Relaxed structures: P63mc CdS(11-20) on C2/c BiVO4(11-1)

2 cells of CdS(11-20) on 3 of BiVO4(11-1), with [0001] along [112]; the film is strained by +3.8% and −3.8% in the plane and +0.2% along its normal. The learned potential PET-MAD placed the film on the substrate, for up to three pairs of terminations. DFT then relaxed up to 6 Å on each side of the interface, with the rest of the substrate held and the rest of the film rigid, and the same atoms of each slab alone.

The interface (24 Bi, 36 Cd, 96 O, 36 S and 24 V atoms), relaxed in r2SCAN+rVV10:
216
Lattice="-2.5597 6.3216 0 -12.7934 -6.3216 0 0 0 50.4" pbc="T T F"
O -11.943 -1.869 7.018
O -6.826 -1.869 7.018
O -4.268 4.453 7.018
Bi -10.269 0.012 7.239
Bi -5.151 0.012 7.239
Bi -0.034 0.012 7.239
O -13.422 -4.153 7.421
O -10.864 2.168 7.421
O -5.747 2.168 7.421
O -10.961 -5.207 7.876
O -8.403 1.114 7.876
O -3.285 1.114 7.876
V -12.902 -2.681 8.087
V -7.784 -2.681 8.087
V -5.226 3.641 8.087
O -14.329 -1.641 8.374
O -9.211 -1.641 8.374
O -4.093 -1.641 8.374
O -11.356 -0.081 9.089
O -6.238 -0.081 9.089
O -1.121 -0.081 9.089
V -12.767 0.969 9.376
V -7.649 0.969 9.376
V -2.532 0.969 9.376
O -12.089 -2.909 9.631
O -6.971 -2.909 9.631
O -4.413 3.413 9.631
O -9.539 -3.954 10.145
O -6.981 2.368 10.145
O -1.863 2.368 10.145
O -13.952 0.374 10.407
O -8.834 0.374 10.407
O -3.716 0.374 10.407
Bi -10.274 -1.753 10.478
Bi -5.156 -1.753 10.478
Bi -2.598 4.568 10.478
Bi -12.812 -4.308 11.71
Bi -10.254 2.014 11.71
Bi -5.136 2.014 11.71
O -11.545 -0.1 11.848
O -6.428 -0.1 11.848
O -1.31 -0.1 11.848
O -13.514 -2.045 12.061
O -8.396 -2.045 12.061
O -5.838 4.277 12.061
O -10.955 -2.995 12.481
O -8.397 3.327 12.481
O -3.279 3.327 12.481
V -12.791 -0.69 12.859
V -7.673 -0.69 12.859
V -2.555 -0.691 12.859
O -14.061 0.441 13.139
O -8.944 0.441 13.139
O -3.826 0.441 13.139
O -11.52 1.874 13.74
O -6.403 1.874 13.74
O -1.285 1.874 13.74
V -10.232 -3.316 14.02
V -7.674 3.005 14.02
V -2.556 3.005 14.02
O -12.067 -1.012 14.398
O -6.95 -1.012 14.398
O -4.392 5.309 14.398
O -9.509 -1.962 14.818
O -4.391 -1.962 14.818
O -1.833 4.359 14.818
O -11.503 -3.871 15.044
O -8.945 2.45 15.044
O -3.827 2.45 15.044
Bi -12.791 -5.975 15.194
Bi -10.232 0.347 15.194
Bi -5.115 0.347 15.194
Bi -12.791 -2.288 16.359
Bi -7.674 -2.288 16.359
Bi -5.116 4.034 16.359
O -8.962 -4.391 16.509
O -6.404 1.93 16.509
O -1.286 1.93 16.509
O -13.515 0.021 16.736
O -8.398 0.021 16.736
O -3.28 0.021 16.736
O -10.956 -0.929 17.155
O -5.839 -0.929 17.155
O -3.281 5.393 17.155
V -10.232 -4.946 17.534
V -7.674 1.375 17.534
V -2.557 1.375 17.534
O -11.503 -3.815 17.813
O -8.945 2.506 17.813
O -3.828 2.506 17.813
O -14.08 -2.382 18.415
O -8.962 -2.382 18.415
O -6.404 3.94 18.415
V -10.233 -1.251 18.694
V -5.116 -1.251 18.694
V -2.558 5.071 18.694
O -12.069 1.054 19.072
O -6.951 1.054 19.072
O -1.834 1.054 19.072
O -14.672 0.118 19.455
O -9.548 0.122 19.468
O -4.438 0.117 19.472
O -11.491 -1.833 19.711
O -6.373 -1.843 19.706
O -3.838 4.489 19.697
Bi -12.742 -3.889 19.832
Bi -10.228 2.443 19.842
Bi -5.099 2.437 19.829
Bi -2.511 -0.179 21.046
O -14.144 -2.286 21.071
O -9.057 -2.247 21.121
Bi -12.749 -0.175 21.118
Bi -7.661 -0.18 21.064
O -6.474 4 21.19
O -10.93 -4.282 21.383
O -8.408 2.028 21.42
O -3.288 2.045 21.369
O -10.976 0.971 22.035
O -0.733 0.959 21.983
V -10.281 -2.856 22.15
O -5.85 1.015 22.059
V -2.572 3.451 22.088
V -7.719 3.42 22.191
O -6.543 -1.841 22.446
O -3.901 4.534 22.409
O -11.716 -1.863 22.47
O -13.868 -0.318 23.212
O -3.595 -0.279 23.187
O -8.681 -0.245 23.179
V -12.718 -5.611 23.5
V -5.043 0.684 23.545
O -9.544 -3.025 23.627
V -10.16 0.72 23.557
O -1.828 3.197 23.578
O -7.032 3.236 23.723
O -12.172 -4.16 24.145
Bi -5.155 4.392 24.31
Bi -12.859 -2.046 24.367
Bi -7.667 -1.779 24.358
O -9.689 2.151 24.362
O -4.536 2.058 24.457
O -11.056 -0.19 24.605
O -5.983 -0.219 24.576
O -0.882 -0.069 24.674
S -9.826 -4.096 26.599
Cd -3.79 1.679 26.574
S -2.128 3.569 26.617
S -8.504 -0.023 26.659
Cd -9.923 1.989 26.719
S -3.266 -0.775 26.783
Cd -3.299 5.777 26.92
Cd -10.132 -1.757 27.24
S -6.445 -2.637 28.537
S -5.404 1.783 28.58
Cd -7.066 -0.14 28.705
Cd -6.512 4.055 28.721
S -12.811 -5.491 28.844
Cd -13.733 -3.115 28.785
Cd -12.841 1.108 28.772
S -11.955 -1.291 28.851
S -8.609 0.192 30.726
S -3.278 -0.889 30.764
Cd -4.119 1.525 30.76
Cd -9.56 2.571 30.759
S -2.385 3.384 30.844
Cd -3.323 5.746 30.827
S -9.532 -3.983 30.852
Cd -10.412 -1.596 30.861
S -12.788 -5.609 32.865
Cd -13.692 -3.214 32.867
S -6.391 -2.449 32.865
S -11.914 -1.386 32.867
Cd -7.295 -0.054 32.867
Cd -12.838 1.001 32.865
S -5.517 1.774 32.867
Cd -6.441 4.161 32.865
S -9.59 -4.029 34.945
Cd -10.494 -1.634 34.947
S -3.193 -0.868 34.945
S -8.715 0.194 34.946
Cd -4.097 1.527 34.947
Cd -9.639 2.581 34.945
S -2.318 3.355 34.946
Cd -3.243 5.742 34.945
S -12.788 -5.609 37.025
Cd -13.692 -3.214 37.027
S -6.391 -2.449 37.025
S -11.914 -1.386 37.026
Cd -7.295 -0.054 37.027
Cd -12.838 1.001 37.025
S -5.517 1.774 37.026
Cd -6.441 4.161 37.025
Cd -9.637 2.537 39.049
Cd -3.241 5.698 39.049
S -9.6 -4.054 39.114
Cd -10.454 -1.647 39.063
S -3.204 -0.893 39.114
S -8.68 0.174 39.133
Cd -4.058 1.514 39.063
S -2.283 3.335 39.133
S -12.815 -5.666 41.149
S -6.419 -2.505 41.149
S -11.884 -1.371 41.147
S -5.487 1.79 41.147
Cd -12.863 1.004 41.247
Cd -6.466 4.165 41.247
Cd -13.63 -3.221 41.251
Cd -7.233 -0.06 41.251
Cd -9.853 2.075 42.747
Cd -3.456 5.236 42.747
Cd -9.992 -1.747 42.762
Cd -3.595 1.414 42.762
S -9.665 -4.106 43.351
S -3.268 -0.945 43.351
S -8.53 0.121 43.388
S -2.134 3.282 43.388

The strained slab of P63mc CdS(11-20) alone (36 Cd and 36 S atoms), relaxed in r2SCAN+rVV10:
72
Lattice="-2.5597 6.3216 0 -12.7934 -6.3216 0 0 0 30.24" pbc="T T F"
S -9.662 -4.109 6.716
S -3.266 -0.948 6.716
S -8.525 0.118 6.68
S -2.129 3.28 6.68
Cd -9.987 -1.752 7.304
Cd -3.591 1.409 7.304
Cd -9.848 2.07 7.317
Cd -3.452 5.232 7.317
Cd -13.625 -3.228 8.814
Cd -7.227 -0.067 8.814
Cd -12.857 0.997 8.817
Cd -6.46 4.157 8.817
S -12.81 -5.674 8.917
S -6.412 -2.513 8.917
S -11.878 -1.378 8.92
S -5.48 1.782 8.92
S -9.594 -4.06 10.949
S -3.196 -0.899 10.948
S -8.673 0.168 10.933
S -2.276 3.328 10.933
Cd -10.448 -1.653 11.003
Cd -4.051 1.508 11.003
Cd -9.631 2.53 11.015
Cd -3.234 5.691 11.015
S -12.781 -5.617 13.038
Cd -13.685 -3.222 13.04
S -6.384 -2.456 13.038
S -11.906 -1.394 13.039
Cd -7.288 -0.061 13.04
Cd -12.83 0.993 13.038
S -5.509 1.767 13.039
Cd -6.434 4.154 13.038
S -9.582 -4.036 15.118
Cd -10.486 -1.641 15.12
S -3.186 -0.875 15.118
S -8.708 0.187 15.119
Cd -4.09 1.519 15.12
Cd -9.632 2.574 15.118
S -2.311 3.348 15.119
Cd -3.235 5.734 15.118
S -12.781 -5.617 17.198
Cd -13.685 -3.222 17.199
S -6.384 -2.456 17.198
S -11.906 -1.394 17.199
Cd -7.288 -0.061 17.199
Cd -12.83 0.993 17.198
S -5.509 1.767 17.199
Cd -6.434 4.154 17.198
Cd -10.447 -1.654 19.236
Cd -4.05 1.506 19.236
Cd -9.63 2.53 19.222
Cd -3.233 5.691 19.222
S -9.593 -4.061 19.286
S -3.196 -0.9 19.286
S -8.672 0.167 19.306
S -2.276 3.327 19.306
S -12.808 -5.673 21.322
S -6.411 -2.512 21.322
S -11.876 -1.379 21.32
S -5.48 1.782 21.32
Cd -13.623 -3.228 21.424
Cd -7.226 -0.067 21.424
Cd -12.855 0.997 21.42
Cd -6.459 4.158 21.42
Cd -9.984 -1.754 22.935
Cd -3.588 1.406 22.935
Cd -9.845 2.068 22.92
Cd -3.449 5.229 22.92
S -9.658 -4.113 23.524
S -3.261 -0.952 23.524
S -8.523 0.114 23.56
S -2.126 3.275 23.56
